Relaxed structures from a DFT study of an adatom of Pt on free-standing monolayer InSe

They can include metastable forms and reference structures, such as a clean host or a free molecule. Learned potentials proposed many of the starting structures, and made any amorphous part.

A slab (In72PtSe72, charge -2, net moment 2 μB), relaxed in r2SCAN+rVV10:
145
Lattice="24.0428 0 0 -12.0214 20.8217 0 0 0 21" pbc="T T F"
Se 8.005 2.31 7.534
Se 12.018 2.313 7.546
Se -0.045 2.378 7.519
Se 6 5.781 7.538
Se 10.008 5.789 7.535
Se 14.016 5.791 7.548
Se 8.008 9.264 7.55
Se 12.015 9.266 7.545
Se -9.945 19.6 7.454
Se -5.98 19.646 7.545
Se -1.984 19.657 7.544
Se 3.983 2.303 7.569
Se 16.031 2.324 7.577
Se 1.99 5.777 7.602
Se 18.026 5.779 7.582
Se -3.999 9.235 7.576
Se -0.001 9.231 7.583
Se 4.004 9.256 7.558
Se 16.026 9.261 7.555
Se -5.998 12.712 7.563
Se -1.989 12.708 7.574
Se 2.018 12.722 7.577
Se 6.017 12.738 7.566
Se 10.021 12.745 7.561
Se 14.02 12.741 7.566
Se -8.003 16.179 7.572
Se -3.984 16.179 7.559
Se 0.026 16.192 7.572
Se 4.034 16.215 7.591
Se 8.017 16.223 7.604
Se 12.011 16.233 7.641
Se 2.029 19.667 7.566
Se 10.001 19.694 7.614
Se 20.042 2.299 7.719
Se -2.017 5.73 7.679
Se 6.071 19.704 7.705
In 0.104 0.028 8.72
In 12.036 -0.002 8.825
In 5.999 3.466 8.817
In 10.006 3.472 8.809
In 14.015 3.478 8.83
In 4.009 6.941 8.836
In 8.001 6.943 8.813
In 16.017 6.947 8.832
In 12.008 6.95 8.815
In -6.005 10.399 8.839
In 2.002 10.402 8.848
In 6.005 10.422 8.832
In 10.012 10.428 8.824
In 14.019 10.421 8.826
In -8.003 13.871 8.842
In -3.995 13.869 8.841
In 0.012 13.877 8.847
In -5.994 17.336 8.832
In -1.986 17.348 8.833
In -8.014 20.786 8.803
In -3.99 20.818 8.814
In 16.026 0.022 8.879
In 1.964 3.442 8.852
In 18.01 3.483 8.897
In -0.006 6.931 8.899
In 20.015 6.934 8.886
In -1.999 10.394 8.857
In 4.019 13.894 8.853
In 8.02 13.901 8.851
In 12.017 13.897 8.86
In -9.996 17.367 8.879
In 2.024 17.36 8.858
In 6.026 17.358 8.919
In 10.005 17.402 8.941
In 20.101 0.001 9.046
In 22.059 3.428 9.008
In 12.077 20.112 11.391
In 12.015 0.001 11.613
In 1.93 3.372 11.643
In 5.996 3.461 11.603
In 9.994 3.473 11.597
In 13.982 3.485 11.617
In 4.003 6.934 11.619
In 7.997 6.94 11.601
In 11.997 6.953 11.601
In 15.994 6.968 11.619
In -6.005 10.399 11.626
In -1.997 10.392 11.647
In 2.001 10.398 11.638
In 6.004 10.421 11.621
In 10.008 10.423 11.612
In 14.014 10.422 11.613
In -7.99 13.851 11.628
In -3.989 13.867 11.629
In 0.015 13.876 11.634
In 4.022 13.895 11.642
In 8.027 13.911 11.635
In 12.021 13.887 11.645
In -5.975 17.33 11.621
In -1.979 17.346 11.621
In 2.029 17.357 11.648
In -8.004 20.786 11.592
In -3.992 20.818 11.599
In 15.99 0.023 11.657
In 17.937 3.526 11.679
In -0.021 6.903 11.683
In 20.012 6.938 11.667
In -9.941 17.297 11.677
In 6.06 17.379 11.705
In 10.164 17.548 11.739
In 22.048 3.318 11.812
In 20.135 0.071 11.856
Se 4.016 2.28 12.866
Se 8.005 2.308 12.878
Se 11.983 2.318 12.885
Se 15.942 2.339 12.939
Se 2.028 5.748 12.878
Se -2.051 5.782 12.924
Se 6.01 5.772 12.886
Se 10.001 5.786 12.875
Se 13.988 5.802 12.888
Se 17.967 5.846 12.941
Se 0.006 9.245 12.927
Se 4.014 9.247 12.902
Se 8.009 9.25 12.882
Se -4.013 9.264 12.925
Se 12.009 9.259 12.885
Se 16.011 9.275 12.898
Se -5.988 12.704 12.907
Se -1.987 12.716 12.908
Se 2.016 12.718 12.906
Se 6.022 12.725 12.904
Se 10.017 12.716 12.908
Se 14.035 12.717 12.904
Se -7.926 16.133 12.932
Se -3.971 16.181 12.901
Se 0.016 16.19 12.906
Se 4.02 16.197 12.932
Se 8.08 16.194 12.901
Se -5.976 19.654 12.873
Se -2.002 19.663 12.89
Se 1.966 19.669 12.922
Se 5.943 19.71 12.929
Pt 22.669 0.708 12.986
Se 12.086 16.162 12.956
Se -9.888 19.596 12.966
Se 19.863 2.435 13.065
Se 0.064 2.618 13.324
Se 9.587 19.43 13.546

A slab (In72PtSe72, charge -2), relaxed in HSE06:
145
Lattice="24.2335 0 0 -12.1167 20.9868 0 0 0 21" pbc="T T F"
Se -0.037 2.421 7.438
Se 8.018 16.316 7.43
Se -10.046 19.759 7.441
Se 4.007 2.318 7.532
Se 8.063 2.327 7.474
Se 12.109 2.332 7.476
Se 16.159 2.341 7.505
Se 6.043 5.826 7.484
Se 10.083 5.834 7.47
Se 14.125 5.836 7.479
Se 18.171 5.82 7.513
Se -4.033 9.306 7.509
Se -0.004 9.3 7.522
Se 4.032 9.325 7.497
Se 8.068 9.336 7.484
Se 12.107 9.34 7.476
Se 16.154 9.33 7.486
Se -6.049 12.813 7.496
Se -2.01 12.806 7.506
Se 2.024 12.816 7.503
Se 6.056 12.828 7.497
Se 14.132 12.838 7.504
Se 10.099 12.852 7.505
Se -8.083 16.316 7.53
Se -4.027 16.307 7.496
Se 0.014 16.317 7.5
Se 4.046 16.339 7.516
Se -6.039 19.802 7.493
Se -2.007 19.81 7.476
Se 2.036 19.82 7.489
Se -2.034 5.773 7.628
Se 2.007 5.819 7.557
Se 12.104 16.361 7.57
Se 10.109 19.836 7.625
Se 20.209 2.301 7.682
Se 6.127 19.861 7.651
In 6.038 3.489 8.742
In 10.082 3.497 8.72
In 14.131 3.499 8.735
In 8.062 7.001 8.729
In 12.103 7.007 8.723
In 16.149 6.996 8.74
In -6.054 10.483 8.748
In 6.049 10.506 8.747
In 10.088 10.521 8.734
In 14.13 10.505 8.735
In -2.01 17.482 8.742
In -8.099 20.938 8.747
In -4.031 20.978 8.731
In 0.012 20.981 8.729
In 16.158 0.011 8.782
In 0.105 0.083 8.771
In 1.957 3.458 8.788
In 18.161 3.5 8.813
In -0.01 6.98 8.823
In 4.035 6.996 8.763
In 20.174 6.985 8.802
In -2.018 10.474 8.769
In 2.015 10.484 8.761
In -8.072 13.989 8.758
In -4.032 13.978 8.752
In 0.009 13.984 8.753
In 4.047 14.003 8.754
In 8.07 14.047 8.75
In 12.114 14.033 8.776
In -6.058 17.471 8.755
In 2.034 17.494 8.762
In 6.092 17.474 8.809
In 14.113 17.511 8.834
In -1.977 3.437 8.933
In 10.005 17.463 8.905
In 8.173 20.959 8.998
In 12.129 20.16 11.409
In 6.035 3.488 11.537
In 10.071 3.501 11.517
In 14.097 3.508 11.533
In 8.057 7.002 11.527
In 12.091 7.011 11.52
In 16.126 7.017 11.537
In -6.051 10.479 11.546
In 6.059 10.523 11.544
In 10.083 10.519 11.53
In 14.13 10.5 11.531
In -1.994 17.48 11.541
In -8.065 20.935 11.547
In -4.023 20.976 11.526
In -0.01 20.981 11.527
In 16.104 0.009 11.569
In 1.931 3.397 11.595
In 18.086 3.549 11.604
In -0.026 6.957 11.619
In 4.032 6.996 11.555
In 20.172 6.989 11.595
In -2.013 10.474 11.569
In 2.018 10.485 11.561
In -8.051 13.958 11.556
In -4.02 13.974 11.551
In 0.018 13.984 11.551
In 4.059 14.01 11.554
In 12.124 14.005 11.575
In 8.107 14.106 11.555
In -10.042 17.436 11.648
In -6.025 17.464 11.555
In 2.05 17.494 11.562
In 6.15 17.508 11.615
In 10.422 17.841 11.696
In 20.285 0.046 11.822
In 22.254 3.314 11.753
Se 4.05 2.301 12.782
Se 8.072 2.327 12.778
Se 12.077 2.334 12.775
Se 16.063 2.351 12.83
Se -2.071 5.833 12.828
Se 2.045 5.813 12.795
Se 6.061 5.824 12.794
Se 10.08 5.833 12.773
Se 14.097 5.847 12.78
Se 18.107 5.892 12.844
Se -4.045 9.34 12.826
Se 0.007 9.327 12.829
Se 4.051 9.337 12.804
Se 8.074 9.328 12.784
Se 12.101 9.333 12.779
Se 16.142 9.34 12.794
Se -6.026 12.796 12.809
Se -1.999 12.816 12.806
Se 2.034 12.823 12.802
Se 6.084 12.848 12.785
Se 10.087 12.825 12.793
Se 14.158 12.797 12.805
Se -7.971 16.244 12.845
Se -3.992 16.302 12.802
Se 0.019 16.315 12.799
Se 4.056 16.327 12.81
Se 8.18 16.376 12.816
Se -5.996 19.8 12.792
Se -2.013 19.813 12.79
Se 1.964 19.821 12.819
Se 5.943 19.845 12.829
Se 20.026 2.454 12.949
Se 12.213 16.234 12.928
Se -9.907 19.734 12.925
Pt 22.923 0.721 13.042
Se 0.067 2.688 13.284
Se 9.562 19.698 13.57

A slab (In72PtSe72, charge +2), relaxed in HSE06:
145
Lattice="24.2335 0 0 -12.1167 20.9868 0 0 0 21" pbc="T T F"
Se 8.013 16.286 7.511
Se 12.103 16.334 7.502
Se 10.098 19.804 7.5
Se 4.052 2.34 7.628
Se 8.092 2.341 7.613
Se 12.124 2.336 7.622
Se 16.155 2.337 7.618
Se 0.003 2.37 7.568
Se 20.196 2.364 7.598
Se -2.022 5.84 7.614
Se 2.019 5.832 7.612
Se 6.065 5.835 7.617
Se 10.105 5.834 7.621
Se 14.141 5.832 7.626
Se 18.174 5.832 7.626
Se -4.042 9.325 7.619
Se -0.008 9.325 7.612
Se 4.028 9.316 7.605
Se 8.079 9.325 7.609
Se 12.121 9.324 7.618
Se 16.157 9.324 7.626
Se -6.051 12.818 7.615
Se -2.026 12.82 7.613
Se 2 12.815 7.603
Se 6.026 12.8 7.58
Se 10.076 12.805 7.58
Se 14.164 12.81 7.6
Se -8.043 16.307 7.571
Se -4.037 16.32 7.613
Se -0.016 16.319 7.607
Se 4 16.309 7.58
Se -10.076 19.834 7.579
Se -6.044 19.826 7.622
Se -2.011 19.823 7.615
Se 2.017 19.824 7.609
Se 6.03 19.813 7.581
In -0.013 0.023 8.71
In 12.113 13.998 8.708
In -10.084 17.469 8.711
In 10.031 17.451 8.701
In 8.082 20.982 8.709
In 4.066 0.012 8.841
In 4.015 13.978 8.849
In 8.034 13.966 8.811
In 6.015 17.464 8.811
In 8.109 0.019 8.868
In 12.122 0.007 8.874
In 16.135 0.009 8.864
In -2.015 3.523 8.856
In 2.028 3.517 8.86
In 6.091 3.515 8.874
In 10.111 3.506 8.879
In 14.134 3.504 8.882
In 18.157 3.51 8.874
In -4.043 7.003 8.877
In 0.001 7.006 8.872
In 4.043 6.996 8.871
In 8.086 6.996 8.874
In 12.121 6.99 8.881
In 16.153 6.994 8.886
In -6.054 10.486 8.878
In -2.021 10.492 8.874
In 2.013 10.488 8.866
In 6.045 10.475 8.855
In 10.095 10.471 8.864
In 14.138 10.471 8.874
In -8.053 13.982 8.858
In -4.03 13.987 8.873
In -0.009 13.988 8.867
In -6.036 17.488 8.859
In -2.018 17.492 8.872
In 1.996 17.487 8.856
In 20.072 0.083 11.519
In 24.073 0.135 11.507
In 12.124 13.835 11.517
In 14.173 17.279 11.508
In 9.885 17.364 11.483
In 4.143 0.059 11.64
In 8.021 13.947 11.611
In 5.992 17.462 11.61
In 8.135 0.027 11.669
In 12.135 0.008 11.677
In 16.144 0.01 11.669
In -2.02 3.533 11.66
In 2.032 3.514 11.659
In 6.107 3.533 11.675
In 10.118 3.51 11.681
In 14.138 3.504 11.684
In 18.158 3.51 11.679
In -4.041 7.003 11.678
In 0.003 7.004 11.672
In 4.042 6.994 11.673
In 8.093 7.007 11.677
In 12.123 6.993 11.684
In 16.154 6.994 11.689
In -6.052 10.486 11.678
In -2.02 10.493 11.675
In 2.014 10.489 11.667
In 6.041 10.471 11.655
In 10.099 10.478 11.668
In 14.138 10.47 11.679
In -8.048 13.972 11.662
In -4.031 13.989 11.673
In -0.008 13.989 11.668
In 4.017 13.979 11.651
In -6.038 17.493 11.658
In -2.021 17.493 11.673
In 1.991 17.486 11.656
Se -0.003 2.308 12.923
Se 8.097 2.343 12.941
Se 12.128 2.333 12.941
Se 16.166 2.324 12.94
Se 20.223 2.288 12.906
Se 4.058 2.361 12.919
Se -2.019 5.827 12.935
Se 2.015 5.818 12.929
Se 6.069 5.849 12.937
Se 10.104 5.84 12.94
Se 14.141 5.832 12.946
Se 18.184 5.823 12.943
Se -4.039 9.327 12.939
Se -0.002 9.325 12.932
Se 4.031 9.32 12.927
Se 8.08 9.35 12.928
Se 12.115 9.34 12.939
Se 16.155 9.337 12.943
Se -6.06 12.826 12.936
Se -2.024 12.824 12.933
Se 2.013 12.822 12.921
Se 6.042 12.806 12.906
Se 10.111 12.885 12.879
Se 14.112 12.87 12.906
Se -8.099 16.331 12.923
Se -4.051 16.325 12.93
Se -0.012 16.321 12.928
Se 4.014 16.32 12.907
Se 7.985 16.268 12.885
Se -6.018 19.825 12.916
Se -1.999 19.822 12.936
Se 2.04 19.812 12.929
Se 6.119 19.803 12.877
Se 11.958 16.536 12.961
Pt 12.623 18.948 13.034
Se 10.198 19.578 12.958
Se -9.688 20.048 13.5

A slab (In72PtSe72, charge +2), relaxed in HSE06:
145
Lattice="24.2335 0 0 -12.1167 20.9868 0 0 0 21" pbc="T T F"
Se 11.93 16.221 7.465
Se -7.951 16.256 7.523
Se 10.091 5.817 7.74
Se 14.153 5.809 7.746
Se 8.044 9.301 7.724
Se 12.116 9.293 7.698
Se 16.193 9.29 7.73
Se 10.028 12.763 7.678
Se 14.19 12.764 7.657
Se 4.024 2.328 7.836
Se 8.08 2.335 7.756
Se 12.129 2.323 7.763
Se 16.175 2.324 7.789
Se 20.221 2.361 7.778
Se -2.007 5.832 7.815
Se 2.011 5.826 7.811
Se 6.04 5.828 7.761
Se 18.203 5.812 7.786
Se -4.033 9.331 7.793
Se -0.008 9.332 7.803
Se 4.018 9.328 7.779
Se -6.053 12.819 7.799
Se -2.022 12.832 7.781
Se 2.004 12.833 7.792
Se 6.029 12.822 7.752
Se -4.051 16.339 7.808
Se -0.013 16.33 7.803
Se 4.029 16.325 7.792
Se 8.073 16.336 7.791
Se -6.04 19.835 7.77
Se -1.998 19.818 7.77
Se 2.038 19.816 7.793
Se 6.051 19.806 7.762
Se -10.097 19.901 7.779
Se 0.017 2.303 7.89
Se 10.206 19.808 7.944
In 14.09 17.375 8.32
In 12.109 13.907 8.772
In 20.2 0.003 8.896
In 14.147 10.421 8.944
In 16.137 14.009 8.936
In 8.122 0.02 9.019
In 12.129 0.005 9.033
In 16.155 0.004 9.043
In 6.082 3.514 9.03
In 10.107 3.497 9.01
In 14.135 3.493 9.022
In 18.176 3.498 9.045
In 4.041 7.003 9.044
In 8.072 6.98 9.001
In 12.118 6.968 8.983
In 16.162 6.969 9.01
In 10.081 10.429 8.953
In 6.05 10.483 9.009
In 18.17 10.47 9.033
In -4.023 13.994 9.039
In 4.025 13.984 9.041
In 8.05 13.962 8.987
In 10.117 17.403 9.047
In -6.088 17.505 8.998
In 6.036 17.482 9.04
In 4.105 0.004 9.068
In -2.01 3.522 9.079
In 2.034 3.531 9.11
In -4.033 7.006 9.053
In 0.009 7.013 9.073
In -2.019 10.507 9.053
In 2.013 10.501 9.05
In -0.009 13.995 9.054
In -2.018 17.508 9.057
In 2.008 17.487 9.054
In 0.076 0.037 9.227
In 14.013 16.751 11.049
In 12.179 13.702 11.577
In 19.799 0.247 11.667
In 14.161 10.365 11.744
In 8.157 0.037 11.819
In 12.131 0.009 11.835
In 6.103 3.55 11.827
In 10.112 3.506 11.812
In 14.127 3.499 11.824
In 4.052 7.026 11.846
In 8.084 6.998 11.804
In 12.116 6.966 11.786
In 16.158 6.968 11.812
In 10.087 10.424 11.752
In 6.06 10.499 11.811
In 18.143 10.51 11.832
In -4.054 14.026 11.829
In 4.034 13.994 11.843
In 8.065 13.979 11.786
In 16.061 13.996 11.79
In 6.05 17.49 11.835
In -6.172 17.583 11.82
In 16.114 0.011 11.856
In 4.178 0.053 11.865
In 18.146 3.536 11.857
In -2.024 3.553 11.874
In 2.035 3.569 11.91
In -4.045 7.04 11.854
In 0.002 7.034 11.875
In -2.032 10.531 11.854
In 2.014 10.516 11.851
In -0.021 14.004 11.856
In 10.223 17.264 11.862
In -2.061 17.514 11.859
In 1.998 17.483 11.856
In 0.318 0.117 12.03
Se 12.117 9.306 13.026
Se 14.134 12.702 13.003
Se 10.14 12.802 12.954
Se -6.145 12.913 13.044
Se -8.441 16.58 13.045
Se 12.122 2.338 13.085
Se 16.149 2.339 13.103
Se 20.193 2.333 13.144
Se 4.091 2.392 13.097
Se 8.101 2.352 13.084
Se 10.104 5.835 13.061
Se 14.134 5.829 13.07
Se 18.178 5.84 13.108
Se -2.038 5.875 13.125
Se 2.033 5.894 13.141
Se 6.079 5.864 13.094
Se 8.086 9.332 13.059
Se 16.155 9.293 13.078
Se -4.071 9.38 13.104
Se -0.015 9.369 13.115
Se 4.049 9.36 13.092
Se 6.078 12.833 13.076
Se -2.061 12.863 13.114
Se 2.012 12.85 13.105
Se 12.148 15.918 13.122
Se -0.041 16.338 13.108
Se 4.044 16.334 13.099
Se 8.091 16.321 13.072
Se -4.167 16.365 13.057
Se -1.991 19.839 13.111
Se 2.023 19.82 13.113
Se 6.077 19.827 13.13
Se -5.955 19.853 13.11
Se -0.023 2.446 13.193
Pt 13.48 18.013 13.287
Se 11.312 19.132 13.433
Se -9.808 20.232 13.535

A slab (In72PtSe72, charge +1, net moment 1 μB), relaxed in HSE06:
145
Lattice="24.2335 0 0 -12.1167 20.9868 0 0 0 21" pbc="T T F"
Se 8.044 16.309 7.547
Se 12.099 16.33 7.536
Se 10.09 19.81 7.534
Se 4.041 2.329 7.622
Se 8.084 2.341 7.582
Se 12.119 2.339 7.587
Se 16.154 2.339 7.583
Se -0.001 2.369 7.551
Se 20.195 2.351 7.578
Se -2.023 5.841 7.587
Se 2.018 5.833 7.59
Se 6.058 5.836 7.585
Se 10.1 5.837 7.587
Se 14.137 5.836 7.588
Se 18.173 5.836 7.589
Se -4.042 9.332 7.587
Se -0.006 9.331 7.586
Se 4.03 9.324 7.583
Se 8.075 9.331 7.581
Se 12.117 9.332 7.584
Se 16.154 9.332 7.59
Se -6.056 12.826 7.588
Se -2.025 12.828 7.587
Se 2.007 12.824 7.582
Se 6.039 12.817 7.571
Se 10.082 12.82 7.57
Se 14.147 12.825 7.58
Se -8.051 16.314 7.554
Se -4.041 16.329 7.592
Se -0.013 16.326 7.584
Se 4.017 16.319 7.571
Se -10.096 19.828 7.592
Se -6.064 19.832 7.623
Se -2.019 19.826 7.586
Se 2.015 19.826 7.58
Se 6.041 19.819 7.569
In 24.21 0.034 8.745
In 14.148 17.461 8.747
In 8.098 0.02 8.847
In 12.117 0.008 8.84
In 16.142 0.01 8.834
In 20.189 0.001 8.764
In -2.021 3.517 8.834
In 2.016 3.513 8.845
In 6.08 3.514 8.846
In 10.104 3.508 8.842
In 14.135 3.506 8.842
In 18.164 3.508 8.84
In -4.045 7.005 8.843
In -0.002 7.006 8.842
In 4.041 6.999 8.844
In 8.08 7.001 8.84
In 12.118 6.999 8.842
In 16.152 7 8.845
In -6.058 10.493 8.844
In -2.023 10.497 8.843
In 2.014 10.495 8.84
In 6.049 10.488 8.833
In 10.094 10.485 8.836
In 14.134 10.488 8.841
In -8.067 13.99 8.836
In -4.036 13.994 8.844
In -0.007 13.995 8.84
In 4.024 13.989 8.832
In 8.053 13.979 8.818
In 12.11 13.994 8.767
In -6.051 17.487 8.847
In -2.02 17.498 8.845
In 2.005 17.493 8.833
In 6.031 17.481 8.817
In 10.06 17.473 8.771
In 4.036 0.004 8.862
In 24.086 0.123 11.541
In 14.166 17.315 11.542
In 8.121 0.025 11.644
In 12.129 0.009 11.641
In 16.15 0.009 11.635
In 20.147 0.032 11.566
In -2.024 3.526 11.638
In 2.024 3.511 11.644
In 6.096 3.531 11.643
In 10.111 3.512 11.643
In 14.139 3.507 11.643
In 18.166 3.506 11.641
In -4.045 7.005 11.642
In 0 7.006 11.642
In 4.041 6.998 11.644
In 8.087 7.01 11.641
In 12.121 7.003 11.643
In 16.153 7 11.646
In -6.058 10.493 11.643
In -2.022 10.497 11.643
In 2.014 10.495 11.64
In 6.046 10.483 11.633
In 10.097 10.492 11.637
In 14.134 10.491 11.643
In 12.115 13.944 11.569
In -8.061 13.983 11.64
In -4.036 13.994 11.644
In -0.007 13.994 11.64
In 4.023 13.988 11.633
In 8.041 13.966 11.617
In 9.965 17.418 11.56
In -6.048 17.496 11.646
In -2.022 17.498 11.646
In 2 17.493 11.633
In 6.014 17.479 11.616
In 4.084 0.029 11.662
Se -0.008 2.335 12.914
Se 8.095 2.348 12.907
Se 12.125 2.339 12.898
Se 16.16 2.333 12.898
Se 20.206 2.314 12.879
Se 4.063 2.371 12.89
Se -2.023 5.837 12.9
Se 2.015 5.831 12.899
Se 10.102 5.843 12.898
Se 14.137 5.836 12.901
Se 18.177 5.83 12.9
Se 6.068 5.852 12.904
Se -4.042 9.331 12.901
Se -0.004 9.331 12.899
Se 4.031 9.326 12.896
Se 8.078 9.344 12.894
Se 12.115 9.339 12.899
Se 16.152 9.337 12.9
Se -6.059 12.827 12.902
Se -2.023 12.828 12.899
Se 2.012 12.826 12.894
Se 6.041 12.813 12.888
Se 10.101 12.853 12.87
Se 14.121 12.854 12.882
Se -8.084 16.325 12.915
Se -4.045 16.327 12.902
Se -0.009 16.326 12.897
Se 4.015 16.323 12.888
Se 8.006 16.287 12.887
Pt 12.547 18.912 12.905
Se -6.016 19.832 12.893
Se -2 19.827 12.904
Se 2.03 19.822 12.894
Se 6.081 19.819 12.868
Se 11.989 16.344 12.95
Se 10.043 19.706 12.952
Se -9.747 20.025 13.466

A slab (In72PtSe72, charge +1, net moment 1 μB), relaxed in HSE06:
145
Lattice="24.2335 0 0 -12.1167 20.9868 0 0 0 21" pbc="T T F"
Se 12.116 16.311 7.543
Se 10.109 19.791 7.546
Se 4.059 2.31 7.63
Se 8.103 2.321 7.593
Se 12.138 2.319 7.598
Se 16.174 2.32 7.595
Se 20.214 2.331 7.591
Se 0.019 2.35 7.561
Se -2.004 5.821 7.599
Se 2.037 5.814 7.603
Se 6.077 5.816 7.595
Se 10.118 5.817 7.597
Se 14.156 5.816 7.599
Se 18.192 5.815 7.601
Se -4.022 9.311 7.597
Se 0.013 9.31 7.597
Se 4.049 9.305 7.594
Se 8.093 9.31 7.59
Se 12.136 9.311 7.593
Se 16.174 9.311 7.6
Se -6.036 12.805 7.597
Se -2.005 12.807 7.596
Se 2.026 12.804 7.593
Se 6.058 12.798 7.581
Se 10.1 12.799 7.577
Se 14.167 12.804 7.588
Se -8.031 16.292 7.557
Se -4.022 16.309 7.601
Se 0.007 16.306 7.593
Se 4.036 16.3 7.581
Se 8.062 16.29 7.556
Se -10.081 19.805 7.618
Se -6.046 19.813 7.63
Se -2 19.807 7.595
Se 2.034 19.806 7.592
Se 6.059 19.8 7.579
In -0.01 0.018 8.763
In -2.001 3.497 8.845
In 6.068 10.468 8.843
In 10.112 10.465 8.844
In -8.047 13.97 8.843
In 4.043 13.969 8.842
In 8.072 13.96 8.826
In 12.128 13.973 8.771
In -10.065 17.431 8.762
In 2.024 17.473 8.844
In 6.049 17.463 8.827
In 10.078 17.453 8.782
In 4.044 20.977 8.846
In 8.089 20.968 8.777
In 8.116 -0.001 8.856
In 2.035 3.493 8.856
In 6.098 3.494 8.856
In 10.123 3.488 8.853
In 14.154 3.486 8.854
In 18.183 3.488 8.853
In -4.026 6.985 8.855
In 0.017 6.986 8.855
In 4.06 6.98 8.855
In 8.099 6.981 8.85
In 12.137 6.979 8.853
In 16.171 6.979 8.857
In -6.039 10.472 8.853
In -2.004 10.478 8.853
In 2.033 10.475 8.851
In 14.153 10.467 8.85
In -4.017 13.973 8.853
In 0.013 13.975 8.85
In -6.034 17.467 8.853
In -2 17.478 8.854
In -8.059 20.973 8.872
In 0.019 20.975 8.851
In 20.169 0.007 11.578
In 24.098 0.117 11.558
In -2.006 3.509 11.649
In 6.066 10.465 11.643
In 10.116 10.473 11.645
In 8.062 13.948 11.626
In 12.133 13.925 11.572
In -8.039 13.96 11.647
In 4.043 13.969 11.643
In 14.19 17.276 11.557
In 9.987 17.402 11.572
In 2.019 17.473 11.643
In 6.033 17.46 11.626
In 4.052 20.977 11.647
In 4.107 0.015 11.671
In 8.139 0.004 11.654
In 2.046 3.493 11.655
In 6.115 3.512 11.653
In 10.13 3.492 11.654
In 14.158 3.487 11.654
In 18.186 3.485 11.654
In -4.027 6.987 11.654
In 0.018 6.986 11.654
In 4.061 6.98 11.655
In 8.106 6.991 11.651
In 12.14 6.983 11.653
In 16.172 6.98 11.658
In -6.039 10.471 11.652
In -2.004 10.478 11.654
In 2.033 10.476 11.651
In 14.152 10.472 11.651
In -4.016 13.974 11.652
In 0.013 13.975 11.65
In -6.029 17.476 11.653
In -2.002 17.479 11.654
In 0.031 20.977 11.652
Se 0.012 2.324 12.932
Se 8.113 2.327 12.916
Se 12.144 2.319 12.909
Se 16.179 2.314 12.91
Se 20.226 2.292 12.89
Se 4.083 2.353 12.904
Se -2.005 5.819 12.912
Se 2.035 5.813 12.911
Se 6.088 5.833 12.914
Se 10.121 5.823 12.908
Se 14.156 5.817 12.912
Se 18.196 5.81 12.911
Se -4.023 9.313 12.912
Se 0.014 9.312 12.91
Se 4.051 9.308 12.907
Se 8.098 9.325 12.904
Se 12.134 9.32 12.908
Se 16.17 9.318 12.91
Se -6.038 12.806 12.91
Se -2.004 12.809 12.909
Se 2.031 12.807 12.904
Se 6.062 12.795 12.897
Se 10.122 12.834 12.877
Se 14.139 12.836 12.887
Se -8.057 16.298 12.931
Se -4.026 16.307 12.908
Se 0.01 16.306 12.907
Se 4.034 16.304 12.898
Se 8.026 16.269 12.896
Pt 12.56 18.882 12.894
Se -5.998 19.81 12.903
Se -1.982 19.807 12.914
Se 2.048 19.802 12.905
Se 6.099 19.799 12.879
Se 12.003 16.319 12.968
Se 10.062 19.69 12.969
Se -9.746 20.013 13.457
